Relaxed crystal structures

Y4AuAl12 (Im-3m), relaxed in r2SCAN:
{"group": "Im-3m", "cell": {"a": 8.654}, "sites": [["Y", "8c", 0.25, 0.25, 0.25], ["Au", "2a", 0, 0, 0], ["Al", "12d", 0.25, 0, 0.5], ["Al", "12e", 0.3008, 0, 0]]}

Ho4PdGa12 (Im-3m), relaxed in r2SCAN:
{"group": "Im-3m", "cell": {"a": 8.53}, "sites": [["Ho", "8c", 0.25, 0.25, 0.25], ["Pd", "2a", 0, 0, 0], ["Ga", "12d", 0.25, 0, 0.5], ["Ga", "12e", 0.297, 0, 0]]}

Er4AgAl12 (Im-3m), relaxed in r2SCAN:
{"group": "Im-3m", "cell": {"a": 8.605}, "sites": [["Er", "8c", 0.25, 0.25, 0.25], ["Ag", "2a", 0, 0, 0], ["Al", "12d", 0.25, 0, 0.5], ["Al", "12e", 0.3016, 0, 0]]}

Y4RuGa12 (Im-3m), relaxed in r2SCAN:
{"group": "Im-3m", "cell": {"a": 8.57}, "sites": [["Y", "8c", 0.25, 0.25, 0.25], ["Ru", "2a", 0, 0, 0], ["Ga", "12d", 0.25, 0, 0.5], ["Ga", "12e", 0.2907, 0, 0]]}

Sc4IrGa12 (Im-3m), relaxed in r2SCAN:
{"group": "Im-3m", "cell": {"a": 8.32}, "sites": [["Sc", "8c", 0.25, 0.25, 0.25], ["Ir", "2a", 0, 0, 0], ["Ga", "12d", 0.25, 0, 0.5], ["Ga", "12e", 0.2943, 0, 0]]}
